Relaxed point defects in Bi3SbSe6 (P21/m)

Each is one defect in a periodic cell, named by the atoms that it adds and removes. Nearby atoms may have rearranged, and its site needn't be the most stable one. Unless it was free, the lattice is the bulk crystal's, which may come from another functional.

One Bi vacancy (Bi17Sb6Se36, charge +1), loosely relaxed in r2SCAN+rVV10:
59
Lattice="12.1962 0 0.009 0 12.2803 0 -3.8015 0 11.7126" pbc="T T T"
Sb 9.939 1.105 0.231
Sb 9.833 5.179 0.296
Sb 9.716 9.336 0.312
Se 4.44 1.029 0.723
Se 4.388 5.18 0.833
Se 4.472 9.27 0.846
Se 11.266 7.248 1.342
Se 11.321 3.117 1.397
Se 11.278 11.333 1.398
Bi 6.344 11.322 1.642
Bi 6.467 2.978 1.696
Bi 6.444 7.263 1.764
Se 8.354 1.066 2.35
Se 8.311 5.12 2.448
Se 8.285 9.311 2.515
Se 1.737 1.043 3.148
Se 1.849 5.211 3.071
Se 1.88 9.217 3.118
Bi -0.722 9.197 3.936
Bi -0.936 1.105 4.046
Bi -0.74 5.192 3.953
Se 5.433 2.158 4.493
Se 5.444 12.051 4.504
Se 5.438 7.358 4.642
Bi 2.577 2.944 5.093
Bi 2.62 7.218 5.082
Bi 2.638 11.4 5.108
Se -0.242 3.139 5.797
Se -0.262 11.285 5.765
Se 8.625 1.015 5.864
Se 8.708 5.059 5.885
Se -0.291 7.202 5.862
Se 8.699 9.139 5.893
Bi 5.834 4.825 6.783
Bi 5.847 9.107 6.798
Se 3.081 1.064 7.114
Se 3.038 5.099 7.207
Se 3.021 9.242 7.182
Bi 9.443 11.278 7.499
Bi 9.133 2.972 7.708
Bi 9.273 7.082 7.689
Se 6.457 6.981 8.476
Se 6.581 3.041 8.691
Se -0.008 3.118 9.243
Se 7.19 10.671 9.247
Se 0.008 11.295 9.221
Se -0.125 7.22 9.373
Bi 1.945 1.076 9.787
Bi 1.942 5.159 9.905
Bi 1.914 9.225 9.989
Se -3.161 9.411 10.035
Se -2.98 1.041 10.323
Se -2.94 5.05 10.452
Se 3.838 3.155 10.832
Se 3.9 11.275 10.798
Se 3.868 7.208 10.921
Sb -1.477 2.959 11.443
Sb -1.499 11.331 11.37
Sb -1.352 6.78 11.694

One Bi vacancy (Bi17Sb6Se36, charge -1), loosely relaxed in r2SCAN+rVV10:
59
Lattice="12.1962 0 0.009 0 12.2803 0 -3.8015 0 11.7126" pbc="T T T"
Sb 9.63 5.061 0.177
Sb 9.67 9.335 0.183
Sb 9.889 1.066 0.256
Se 4.463 5.105 0.815
Se 4.451 9.212 0.81
Se 3.747 0.99 1.332
Se 11.277 11.279 1.348
Se 11.268 3.084 1.362
Se 11.175 7.195 1.53
Bi 6.442 3.069 1.619
Bi 6.366 7.168 1.642
Bi 6.434 11.264 1.607
Se 8.349 1.014 2.415
Se 8.234 5.013 2.44
Se 8.238 9.311 2.422
Se 2.098 1.048 3.055
Se 1.958 5.141 3.079
Se 1.954 9.222 3.079
Bi -0.658 5.182 3.849
Bi -0.667 9.186 3.836
Bi -1.161 1.036 4.153
Se 5.519 3.077 4.516
Se 5.512 11.249 4.512
Se 5.484 7.166 4.551
Bi 2.732 3.093 5.146
Bi 2.64 7.177 5.07
Bi 2.718 11.262 5.137
Se -0.199 3.048 5.775
Se -0.242 7.181 5.756
Se -0.203 11.307 5.782
Se 8.809 1.008 5.915
Se 8.787 5.091 5.902
Se 8.783 9.201 5.889
Bi 5.8 1.02 6.642
Bi 5.919 5.113 6.609
Bi 5.918 9.219 6.609
Se 3.082 1.036 7.203
Se 3.073 5.131 7.17
Se 3.067 9.223 7.164
Bi 9.337 3.113 7.778
Bi 9.169 7.151 7.792
Bi 9.345 11.175 7.761
Se 6.661 3.042 8.578
Se 6.519 7.156 8.578
Se 6.673 11.268 8.577
Se -0.013 7.149 9.26
Se 0.13 2.797 9.514
Se 0.13 11.495 9.495
Bi 1.824 4.972 9.954
Bi 1.846 9.341 9.957
Se -3.044 9.129 10.241
Se -3.028 0.999 10.345
Se -3.058 5.13 10.251
Se 4.003 3.128 10.862
Se 3.885 7.153 10.885
Se 3.973 11.209 10.852
Sb -1.614 7.136 11.353
Sb -1.562 3.016 11.454
Sb -1.528 11.249 11.46

One Bi vacancy (Bi17Sb6Se36, charge -3), relaxed in r2SCAN+rVV10:
59
Lattice="12.1962 0 0.009 0 12.2803 0 -3.8015 0 11.7126" pbc="T T T"
Sb 9.676 5.086 0.233
Sb 9.698 9.344 0.217
Sb 9.787 1.087 0.287
Se 4.458 5.099 0.789
Se 4.475 9.213 0.797
Se 4.415 1.039 0.936
Se 11.286 3.069 1.361
Se 11.297 7.193 1.448
Se 11.282 11.3 1.356
Bi 6.364 3.008 1.63
Bi 6.377 11.314 1.607
Bi 6.483 7.161 1.705
Se 8.307 1.023 2.454
Se 8.318 5.104 2.487
Se 8.316 9.233 2.458
Se 1.806 1.038 3.101
Se 1.912 5.134 3.07
Se 1.912 9.232 3.076
Bi -0.72 5.206 3.815
Bi -0.723 9.211 3.815
Bi -0.795 1.062 3.97
Se 5.444 3.08 4.583
Se 5.437 7.16 4.575
Se 5.441 11.258 4.571
Bi 2.573 7.176 5.044
Bi 2.586 3.015 5.132
Bi 2.586 11.332 5.131
Se -0.298 7.194 5.741
Se -0.3 3.125 5.772
Se -0.298 11.259 5.777
Se 8.727 1.009 5.96
Se 8.72 5.106 5.97
Se 8.719 9.179 5.958
Bi 5.857 9.228 6.64
Bi 5.781 1.017 6.652
Bi 5.85 5.098 6.654
Se 2.989 9.222 7.149
Se 2.976 1.035 7.194
Se 2.988 5.121 7.151
Bi 9.231 3.042 7.804
Bi 9.236 11.234 7.785
Bi 9.131 7.131 7.875
Se 6.575 3.059 8.643
Se 6.581 11.247 8.634
Se 6.498 7.164 8.654
Se 0.161 2.927 9.25
Se 0.011 7.15 9.291
Se 0.149 11.365 9.273
Bi 1.874 5.009 9.928
Bi 1.885 9.3 9.936
Se -2.881 0.977 10.328
Se -2.96 5.103 10.344
Se -2.953 9.18 10.356
Se 3.994 3.11 10.921
Se 3.935 7.154 10.919
Se 3.974 11.226 10.899
Sb -1.254 2.925 11.386
Sb -1.573 7.093 11.443
Sb -1.315 11.224 11.374

One Bi vacancy (Bi17Sb6Se36, charge +2, atomic moments summing to 0.6 μB), loosely relaxed in r2SCAN+rVV10:
59
Lattice="12.1962 0 0.009 0 12.2803 0 -3.8015 0 11.7126" pbc="T T T"
Sb 9.974 1.102 0.228
Sb 9.844 5.183 0.285
Sb 9.722 9.329 0.319
Se 4.446 1.032 0.718
Se 4.391 5.182 0.831
Se 4.478 9.277 0.849
Se 11.275 7.252 1.343
Se 11.339 3.124 1.394
Se 11.291 11.326 1.405
Bi 6.51 3 1.644
Bi 6.375 11.319 1.618
Bi 6.445 7.266 1.765
Se 8.368 1.072 2.335
Se 8.325 5.126 2.441
Se 8.291 9.308 2.521
Se 1.725 1.045 3.149
Se 1.851 5.227 3.086
Se 1.878 9.206 3.141
Bi -0.752 5.208 3.94
Bi -0.743 9.188 3.941
Bi -0.963 1.101 4.036
Se 5.408 2.139 4.459
Se 5.425 12.087 4.524
Se 5.429 7.327 4.652
Bi 2.528 2.969 5.093
Bi 2.619 7.212 5.11
Bi 2.591 11.397 5.102
Se -0.248 3.147 5.783
Se -0.263 11.282 5.756
Se 8.624 1.013 5.859
Se 8.71 5.046 5.891
Se -0.298 7.198 5.866
Se 8.699 9.141 5.899
Bi 5.853 4.822 6.801
Bi 5.853 9.079 6.797
Se 3.033 1.066 7.082
Se 3.043 5.08 7.206
Se 3.013 9.268 7.176
Bi 9.425 11.276 7.519
Bi 9.134 2.958 7.722
Bi 9.292 7.074 7.685
Se 6.465 6.97 8.481
Se 6.59 3.035 8.714
Se -0.014 3.125 9.246
Se 0.009 11.294 9.216
Se 7.19 10.649 9.257
Se -0.117 7.226 9.373
Bi 1.921 1.08 9.8
Bi 1.933 5.163 9.912
Bi 1.91 9.229 9.996
Se -3.143 9.405 10.031
Se -2.98 1.035 10.329
Se -2.93 5.06 10.452
Se 3.854 3.161 10.806
Se 3.903 11.279 10.807
Se 3.867 7.209 10.922
Sb -1.486 2.961 11.449
Sb -1.485 11.333 11.377
Sb -1.346 6.794 11.691

One Sb vacancy (Bi18Sb5Se36, charge -1), loosely relaxed in r2SCAN+rVV10:
59
Lattice="12.1962 0 0.009 0 12.2803 0 -3.8015 0 11.7126" pbc="T T T"
Sb 10.058 5.267 0.343
Sb 10.013 9.423 0.285
Se 4.532 1.058 0.801
Se 4.489 9.197 0.841
Se 4.395 5.19 0.862
Se 11.376 7.297 1.307
Se 11.538 11.108 1.565
Bi 6.608 3.005 1.725
Se -0.378 3.494 1.684
Bi 6.477 7.207 1.712
Bi 6.649 11.4 1.717
Se 8.464 1.102 2.24
Se 8.444 5.139 2.436
Se 8.415 9.259 2.421
Se 1.291 4.883 2.684
Se 1.862 0.985 3.056
Se 1.96 9.056 3.15
Bi -0.838 1.004 3.834
Bi -0.711 9.276 3.828
Bi -1.084 5.177 4.294
Se 5.374 3.079 4.533
Se 5.406 11.205 4.509
Se 5.364 7.127 4.565
Bi 2.546 2.99 5.037
Bi 2.58 11.233 4.994
Bi 2.56 7.179 5.249
Se -0.324 11.293 5.715
Se -0.327 2.996 5.805
Se 8.694 0.99 5.904
Se -0.289 7.217 5.938
Se 8.675 5.089 6.01
Se 8.724 9.16 5.957
Bi 5.844 1.006 6.54
Bi 5.892 9.175 6.588
Bi 5.768 5.072 6.674
Se 2.936 1.039 7.028
Se 2.969 9.132 7.118
Se 2.99 4.994 7.231
Bi 9.119 2.964 7.824
Bi 9.107 11.198 7.829
Bi 9.177 7.138 7.88
Se 6.487 3.001 8.604
Se 6.503 7.14 8.637
Se 6.463 11.251 8.572
Se 0.013 3.094 9.215
Se -0.049 7.184 9.27
Se -0.022 11.256 9.257
Bi 1.964 1.045 10.003
Bi 1.975 5.102 10.041
Bi 1.914 9.25 10.055
Se -3.028 9.268 10.303
Se -3.037 1.027 10.424
Se -2.934 5.073 10.375
Se 3.846 3.099 10.832
Se 3.86 11.265 10.804
Se 3.918 7.161 10.906
Sb -1.4 3.005 11.399
Sb -1.561 11.216 11.396
Sb -1.323 7.06 11.513

One Sb vacancy (Bi18Sb5Se36, charge -3), relaxed in r2SCAN+rVV10:
59
Lattice="12.1962 0 0.009 0 12.2803 0 -3.8015 0 11.7126" pbc="T T T"
Sb 10.061 5.063 0.332
Sb 10.007 9.342 0.341
Se 4.409 5.155 0.816
Se 4.411 9.135 0.817
Se 4.482 1.02 0.855
Se 11.39 7.199 1.342
Se 11.536 3.278 1.524
Se 11.511 11.082 1.534
Bi 6.562 2.974 1.738
Bi 6.461 7.153 1.675
Bi 6.536 11.339 1.748
Se 8.339 1.007 2.3
Se 8.417 5.097 2.419
Se 8.385 9.207 2.437
Se 1.836 1.039 3.058
Se 1.982 5.216 3.201
Se 1.974 9.161 3.211
Bi -0.848 1.047 3.738
Bi -0.689 5.11 3.866
Bi -0.701 9.262 3.879
Se 5.38 3.073 4.566
Se 5.381 7.17 4.551
Se 5.37 11.266 4.572
Bi 2.546 3.064 5.107
Bi 2.537 11.292 5.117
Bi 2.546 7.179 5.237
Se -0.356 3.033 5.704
Se -0.366 11.341 5.709
Se -0.296 7.182 5.847
Se 8.665 1.014 5.91
Se 8.708 5.096 5.905
Se 8.716 9.213 5.913
Bi 5.811 1.029 6.625
Bi 5.842 5.122 6.624
Bi 5.847 9.215 6.625
Se 2.967 1.042 7.187
Se 3.023 5.033 7.226
Se 3.034 9.321 7.233
Bi 9.208 7.148 7.74
Bi 9.131 3.05 7.777
Bi 9.134 11.245 7.793
Se 6.515 3.075 8.612
Se 6.553 7.16 8.613
Se 6.51 11.252 8.617
Se -0.059 7.142 9.221
Se -0.043 3.04 9.265
Se -0.045 11.256 9.255
Bi 1.92 1.01 10.026
Bi 1.939 5.064 10.017
Bi 1.935 9.229 10.015
Se -2.98 5.054 10.319
Se -2.989 9.227 10.296
Se -3.071 0.999 10.407
Se 3.829 3.065 10.847
Se 3.853 7.155 10.847
Se 3.83 11.224 10.859
Sb -1.558 3.019 11.43
Sb -1.559 11.21 11.412
Sb -1.339 7.106 11.469

One Sb vacancy (Bi18Sb5Se36, charge -5), loosely relaxed in r2SCAN+rVV10:
59
Lattice="12.1962 0 0.009 0 12.2803 0 -3.8015 0 11.7126" pbc="T T T"
Sb 9.852 4.942 0.286
Sb 10.098 9.291 0.396
Se 4.375 0.931 0.828
Se 4.502 5.164 0.845
Se 4.388 9.173 0.798
Se 11.446 3.248 1.506
Se 11.488 7.314 1.478
Se 11.554 11.15 1.53
Bi 6.471 2.91 1.702
Bi 6.453 7.172 1.667
Bi 6.573 11.304 1.78
Se 8.309 0.991 2.369
Se 8.392 5.141 2.417
Se 8.436 9.225 2.479
Se 1.815 1.045 3.098
Se 1.956 5.163 3.187
Se 2.054 9.185 3.228
Bi -0.908 0.976 3.694
Bi -0.748 5.084 3.817
Bi -0.635 9.199 3.788
Se 5.295 2.968 4.483
Se 5.394 7.162 4.517
Se 5.345 11.231 4.568
Bi 2.486 3.036 5.146
Bi 2.519 7.137 5.225
Bi 2.485 11.291 5.167
Se -0.402 3.035 5.685
Se -0.373 11.342 5.706
Se -0.289 7.166 5.798
Se 8.703 5.024 5.857
Se 8.694 0.959 5.951
Se 8.739 9.216 5.982
Bi 5.869 5.061 6.525
Bi 5.827 1.005 6.598
Bi 5.85 9.196 6.593
Se 3.051 5.037 7.233
Se 3.027 9.281 7.227
Se 2.999 1.037 7.255
Bi 9.197 3.078 7.732
Bi 9.13 7.161 7.849
Bi 9.165 11.24 7.865
Se 6.442 7.052 8.526
Se 6.546 3.056 8.554
Se 6.522 11.224 8.634
Se -0.031 7.14 9.218
Se 0.038 3.112 9.276
Se -0.021 11.392 9.293
Bi 1.892 9.292 10.026
Bi 2.012 1.068 10.128
Bi 1.993 5.133 10.056
Se -3.087 8.936 10.147
Se -3.003 5.058 10.287
Se -3.011 1.111 10.423
Se 3.877 7.265 10.846
Se 4.044 3.193 10.941
Se 3.836 11.242 10.878
Sb -1.525 3.128 11.4
Sb -1.493 7.202 11.384
Sb -1.483 11.433 11.455

One Sb vacancy (Bi18Sb5Se36, charge -4, atomic moments summing to 0.6 μB), loosely relaxed in r2SCAN+rVV10:
59
Lattice="12.1962 0 0.009 0 12.2803 0 -3.8015 0 11.7126" pbc="T T T"
Sb 9.914 4.981 0.338
Sb 10.066 9.289 0.353
Se 4.463 1.002 0.84
Se 4.461 5.151 0.842
Se 4.407 9.167 0.798
Se 11.396 7.201 1.386
Se 11.47 3.252 1.512
Se 11.547 11.085 1.52
Bi 6.436 7.169 1.676
Bi 6.564 11.322 1.746
Bi 6.508 2.95 1.761
Se 8.327 1 2.335
Se 8.414 9.217 2.441
Se 8.381 5.113 2.457
Se 1.833 1.028 3.064
Se 1.957 5.17 3.19
Se 2.008 9.134 3.197
Bi -0.869 0.983 3.705
Bi -0.674 9.205 3.822
Bi -0.725 5.073 3.864
Se 5.34 3.037 4.545
Se 5.392 7.166 4.543
Se 5.361 11.257 4.56
Bi 2.512 3.046 5.122
Bi 2.521 11.265 5.11
Bi 2.533 7.142 5.229
Se -0.381 2.998 5.696
Se -0.37 11.306 5.686
Se -0.291 7.16 5.818
Se 8.678 1.013 5.925
Se 8.709 5.096 5.925
Se 8.729 9.231 5.95
Bi 5.823 1.024 6.621
Bi 5.854 5.108 6.601
Bi 5.851 9.214 6.607
Se 2.975 1.009 7.199
Se 3.029 5.019 7.233
Se 3.03 9.285 7.218
Bi 9.158 3.099 7.777
Bi 9.169 7.209 7.841
Bi 9.157 11.285 7.802
Se 6.521 3.069 8.6
Se 6.488 7.132 8.587
Se 6.531 11.244 8.623
Se -0.039 7.14 9.22
Se -0.004 3.087 9.268
Se -0.006 11.332 9.259
Bi 1.967 1.029 10.045
Bi 1.928 9.249 10.014
Bi 1.963 5.093 10.054
Se -2.985 9.093 10.235
Se -3.005 5.069 10.29
Se -3.02 1.058 10.411
Se 3.839 11.24 10.847
Se 3.912 3.116 10.91
Se 3.867 7.204 10.861
Sb -1.547 3.116 11.41
Sb -1.442 7.199 11.411
Sb -1.501 11.372 11.429

One Se vacancy (Bi18Sb6Se35, charge +2), relaxed in r2SCAN+rVV10:
59
Lattice="12.1962 0 0.009 0 12.2803 0 -3.8015 0 11.7126" pbc="T T T"
Sb 9.71 1.088 0.213
Sb 10.02 5.137 0.2
Sb 9.969 9.309 0.173
Se 4.375 5.059 0.789
Se 4.404 9.213 0.81
Se 4.505 1.022 0.902
Se 11.317 11.35 1.24
Se 11.317 3.048 1.301
Se 11.384 7.188 1.343
Bi 6.435 3.049 1.742
Bi 6.439 11.275 1.748
Bi 6.674 7.176 1.768
Se 8.433 5.138 2.375
Se 8.442 9.199 2.384
Se 8.33 1.02 2.455
Se 1.856 1.033 3.121
Se 1.868 5.098 3.079
Se 1.872 9.264 3.074
Bi -0.735 5.134 3.947
Bi -0.756 1.034 4.014
Bi -0.728 9.243 3.955
Se 5.422 3.071 4.608
Se 5.484 7.158 4.592
Se 5.419 11.257 4.601
Bi 2.61 7.172 5.018
Bi 2.588 3.049 5.087
Bi 2.594 11.29 5.096
Se -0.308 3.091 5.827
Se -0.265 7.188 5.774
Se -0.3 11.262 5.843
Se 8.654 1.013 5.861
Se 8.657 5.126 5.862
Se 8.664 9.206 5.875
Bi 5.801 1.027 6.7
Bi 5.791 5.118 6.686
Bi 5.791 9.21 6.677
Se 2.947 5.16 7.138
Se 2.95 9.176 7.144
Se 2.954 1.033 7.187
Bi 9.155 3.101 7.654
Bi 9.146 7.158 7.746
Bi 9.146 11.223 7.671
Se 6.584 3.052 8.658
Se 6.561 7.159 8.664
Se 6.575 11.257 8.667
Se -0.07 3.009 9.302
Se -0.046 7.155 9.295
Se -0.107 11.307 9.347
Bi 1.922 5.136 9.88
Bi 1.9 9.191 9.901
Bi 1.91 1.014 10.014
Se -2.936 5.095 10.374
Se -2.953 9.15 10.407
Se 3.796 7.164 10.811
Se 3.851 3.079 10.882
Se 3.879 11.227 10.895
Sb -1.6 7.106 11.486
Sb -1.219 3.317 11.614
Sb -1.26 10.883 11.651

One Se vacancy (Bi18Sb6Se35, charge -2), relaxed in r2SCAN+rVV10:
59
Lattice="12.1962 0 0.009 0 12.2803 0 -3.8015 0 11.7126" pbc="T T T"
Sb 9.97 1.056 0.289
Sb 9.92 5.17 0.295
Sb 9.927 9.239 0.322
Se 4.556 5.09 0.891
Se 4.535 9.302 0.851
Se 11.376 3.116 1.385
Se 11.398 11.274 1.4
Se 11.385 7.171 1.482
Bi 6.446 11.489 1.528
Bi 6.495 2.968 1.583
Bi 6.451 7.22 1.702
Se 8.36 5.106 2.43
Se 8.381 9.276 2.436
Se 8.468 1.044 2.452
Se 1.838 1.012 3.085
Se 1.821 5.103 3.105
Se 1.834 9.194 3.108
Bi -0.769 1.011 4.034
Bi -0.786 5.097 4.038
Bi -0.785 9.195 4.026
Se 5.39 3.039 4.415
Se 5.389 11.284 4.413
Se 5.373 7.157 4.498
Bi 2.605 3.051 5.078
Bi 2.538 7.145 5.082
Bi 2.604 11.25 5.073
Se 8.757 1.003 5.924
Se -0.255 3.046 5.881
Se 8.706 5.079 5.919
Se -0.312 7.149 5.856
Se 8.703 9.192 5.915
Se -0.264 11.254 5.863
Bi 5.821 1.008 6.527
Bi 5.817 5.086 6.528
Bi 5.812 9.224 6.51
Se 2.993 5.071 7.143
Se 2.994 9.217 7.133
Se 3.026 1.007 7.17
Bi 9.175 11.175 7.737
Bi 9.185 3.097 7.751
Bi 8.982 7.134 8.018
Se 6.53 3.054 8.535
Se 6.287 7.153 8.499
Se 6.527 11.248 8.531
Se -0.034 7.168 9.312
Se 0.092 11.473 9.349
Se 0.079 2.893 9.422
Bi 1.84 9.222 10.025
Bi 1.841 5.112 10.054
Bi 2.183 1.027 10.22
Se -3.092 5.204 10.223
Se -3.095 9.08 10.212
Se -3.159 0.997 10.29
Se 4.044 3.176 10.843
Se 3.843 7.177 10.852
Se 4.047 11.174 10.857
Sb -1.752 7.147 11.376
Sb -1.306 11.81 11.535
Sb -1.361 2.466 11.574

One Se vacancy (Bi18Sb6Se35, charge -4), relaxed in r2SCAN+rVV10:
59
Lattice="12.1962 0 0.009 0 12.2803 0 -3.8015 0 11.7126" pbc="T T T"
Sb 9.869 5.244 0.235
Sb 9.874 9.298 0.221
Sb 9.776 1.126 0.31
Se 4.68 1.133 0.885
Se 4.547 5.204 0.916
Se 4.535 9.317 0.892
Se 11.422 11.408 1.183
Se 11.386 3.093 1.277
Se 11.457 7.215 1.407
Bi 6.444 7.27 1.728
Bi 6.462 3.178 1.792
Bi 6.446 11.337 1.767
Se 8.515 9.297 2.445
Se 8.432 1.1 2.543
Se 8.498 5.257 2.451
Se 1.947 0.966 3.113
Se 1.893 5.075 3.147
Se 1.892 9.152 3.164
Bi -0.678 0.951 3.869
Bi -0.768 5.054 3.905
Bi -0.766 9.112 3.943
Se 5.383 2.919 4.52
Se 5.332 7.109 4.528
Se 5.413 11.265 4.544
Bi 2.568 3.006 5.139
Bi 2.541 7.094 5.184
Bi 2.572 11.19 5.151
Se -0.321 2.995 5.744
Se -0.373 7.088 5.798
Se -0.308 11.213 5.759
Se 8.634 5.029 5.853
Se 8.644 9.13 5.876
Se 8.85 0.961 6.211
Bi 5.899 5.012 6.542
Bi 5.915 9.176 6.552
Bi 6.008 0.957 6.681
Se 3.087 0.971 7.199
Se 2.988 5.034 7.217
Se 2.996 9.174 7.216
Bi 9.031 7.082 7.786
Bi 9.231 3.05 8.107
Bi 9.273 11.152 8.152
Se 6.351 7.072 8.468
Se 6.536 3.029 8.675
Se 6.569 11.196 8.688
Se 0.163 11.467 9.236
Se 0.093 3.015 9.259
Se -0.012 7.267 9.292
Bi 2.085 1.112 10.027
Bi 1.87 9.293 10.046
Bi 1.85 5.172 10.059
Se -3.269 8.932 10.12
Se -3.083 5.288 10.212
Se 3.973 3.251 10.94
Se 3.937 7.236 10.899
Se 3.989 11.263 10.938
Sb -1.858 2.46 10.996
Sb -1.826 11.815 10.983
Sb -1.773 7.203 11.336

One Se vacancy (Bi18Sb6Se35, charge -1, atomic moments summing to 0.6 μB), relaxed in r2SCAN+rVV10:
59
Lattice="12.1962 0 0.009 0 12.2803 0 -3.8015 0 11.7126" pbc="T T T"
Sb 9.952 5.146 0.243
Sb 9.954 1.064 0.287
Sb 9.961 9.276 0.258
Se 4.548 5.082 0.89
Se 4.528 9.296 0.857
Se 11.387 3.117 1.367
Se 11.411 11.276 1.375
Se 11.318 7.186 1.487
Bi 6.524 3.044 1.643
Bi 6.499 11.368 1.6
Bi 6.396 7.202 1.681
Se 8.349 5.076 2.392
Se 8.343 9.328 2.386
Se 8.478 1.04 2.457
Se 1.847 1.014 3.092
Se 1.836 5.086 3.131
Se 1.845 9.219 3.129
Bi -0.763 1.015 4.014
Bi -0.781 5.107 4.049
Bi -0.778 9.204 4.035
Se 5.392 11.277 4.445
Se 5.392 3.029 4.451
Se 5.384 7.149 4.509
Bi 2.594 3.069 5.083
Bi 2.55 7.147 5.11
Bi 2.596 11.233 5.076
Se 8.738 1 5.933
Se -0.272 3.053 5.871
Se 8.705 5.094 5.921
Se -0.306 7.161 5.864
Se 8.703 9.174 5.912
Se -0.276 11.259 5.857
Bi 5.824 5.085 6.541
Bi 5.822 9.211 6.527
Bi 5.848 1.005 6.588
Se 2.996 9.209 7.145
Se 2.99 5.084 7.153
Se 3.017 1.007 7.252
Bi 9.173 11.166 7.734
Bi 9.181 3.102 7.751
Bi 8.981 7.131 8.017
Se 6.293 7.147 8.52
Se 6.536 3.053 8.562
Se 6.54 11.235 8.561
Se -0.054 7.168 9.332
Se 0.075 11.439 9.299
Se 0.059 2.933 9.353
Bi 1.868 5.126 10.041
Bi 1.862 9.209 10.015
Bi 2.125 1.03 10.059
Se -3.097 5.199 10.247
Se -3.105 9.085 10.242
Se -3.117 1.002 10.284
Se 4.018 3.161 10.841
Se 3.833 7.178 10.848
Se 4.016 11.192 10.831
Sb -1.76 7.148 11.395
Sb -1.324 2.494 11.536
Sb -1.279 11.795 11.51

One interstitial Bi atom (Bi19Sb6Se36, charge +1), relaxed in r2SCAN+rVV10:
61
Lattice="12.1962 0 0.009 0 12.2803 0 -3.8015 0 11.7126" pbc="T T T"
Sb 9.838 5.251 0.183
Sb 9.84 9.312 0.191
Sb 9.799 1.143 0.253
Se 4.461 1.078 0.817
Se 4.43 9.291 0.949
Se 4.451 5.168 0.962
Se 11.304 3.135 1.313
Se 11.3 7.245 1.307
Se 11.309 11.351 1.312
Bi 6.506 7.217 1.748
Bi 6.426 3.111 1.757
Bi 6.43 11.328 1.76
Se 8.374 5.17 2.395
Se 8.377 9.283 2.4
Se 8.378 1.081 2.464
Se 1.615 4.95 2.888
Se 1.639 9.508 2.875
Se 1.902 1.064 3.102
Bi 3.08 7.214 3.666
Bi -0.933 9.416 3.835
Bi -0.753 1.09 3.923
Bi -0.943 5.044 3.872
Se 5.425 3.064 4.602
Se 5.405 11.255 4.593
Se 5.776 7.172 4.663
Bi 2.58 3.078 5.043
Bi 2.571 11.33 5.069
Se -0.602 7.229 5.561
Se -0.316 3.101 5.791
Se -0.33 11.324 5.777
Se 8.649 1.007 5.905
Se 8.686 5.04 5.941
Se 8.689 9.251 5.938
Bi 2.044 7.196 6.588
Bi 5.796 1.015 6.658
Bi 5.903 5.076 6.712
Bi 5.922 9.25 6.721
Se 2.896 1.071 7.063
Se 3.125 4.75 7.428
Se 3.147 9.645 7.434
Bi 9.2 7.133 7.731
Bi 9.171 2.992 7.784
Bi 9.188 11.278 7.768
Se 6.584 7.155 8.649
Se 6.555 3.038 8.665
Se 6.579 11.279 8.682
Se -0.025 3.14 9.307
Se -0.027 7.201 9.311
Se -0.02 11.28 9.311
Bi 1.877 1.074 10
Bi 1.879 5.139 10.116
Bi 1.886 9.291 10.119
Se -3.023 5.111 10.333
Se -3.006 9.212 10.334
Se -2.987 1.029 10.373
Se 3.858 3.101 10.915
Se 3.914 7.213 10.868
Se 3.851 11.316 10.903
Sb -1.63 7.135 11.434
Sb -1.548 3.044 11.466
Sb -1.528 11.205 11.486

One interstitial Bi atom (Bi19Sb6Se36, charge +3), relaxed in r2SCAN+rVV10:
61
Lattice="12.1962 0 0.009 0 12.2803 0 -3.8015 0 11.7126" pbc="T T T"
Sb 9.792 5.223 0.264
Se 4.372 1.023 0.745
Se 4.377 9.117 0.734
Se 4.388 5.046 0.827
Se 11.346 3.157 1.297
Se 11.314 7.207 1.342
Bi 6.428 11.186 1.301
Se 11.46 11.316 1.297
Bi 6.526 2.963 1.755
Bi 6.449 7.141 1.775
Se 8.386 0.91 2.106
Se 8.303 9.217 2.147
Se 8.335 5.075 2.484
Se 1.857 1.152 3.018
Se 1.873 9.244 3.02
Se 1.83 5.198 3.086
Bi -0.725 1.242 3.864
Bi -0.692 9.212 3.878
Bi -0.737 5.235 4.059
Bi 8.316 11.199 4.229
Se 5.641 11.257 4.543
Se 5.487 3.082 4.693
Se 5.496 7.175 4.716
Bi 2.479 11.34 5.006
Bi 2.582 3.161 5.061
Bi 2.591 7.215 5.08
Se -0.206 11.364 5.693
Se -0.276 3.143 5.818
Se -0.265 7.293 5.832
Se 8.776 1.035 6.146
Se 8.688 5.099 6.114
Se 8.774 9.14 6.167
Bi 5.812 1.098 6.742
Bi 5.763 5.139 6.687
Bi 5.819 9.179 6.775
Se 2.96 1.058 7.079
Se 2.905 5.188 7.143
Se 2.967 9.325 7.075
Bi 9.087 3.145 8.065
Bi 9.054 6.958 8.124
Bi 9.118 11.214 8.071
Se 6.431 3.037 8.801
Se 6.381 7.175 8.784
Se 6.488 11.247 8.836
Se -0.14 3.076 9.261
Se -0.163 7.013 9.269
Se -0.144 11.202 9.318
Bi 1.797 9.119 9.833
Bi 1.843 1.002 9.859
Bi 1.928 5.057 9.979
Se -2.932 0.989 10.432
Se -3.1 5.068 10.428
Se -2.959 9.157 10.441
Se 3.718 11.177 10.545
Se 3.776 3.005 10.894
Se 3.748 7.116 10.929
Sb 6.703 1.127 11.483
Sb 6.725 9.319 11.476
Sb -1.31 3.022 11.587
Sb -1.357 6.912 11.585
Sb -1.399 11.149 11.672
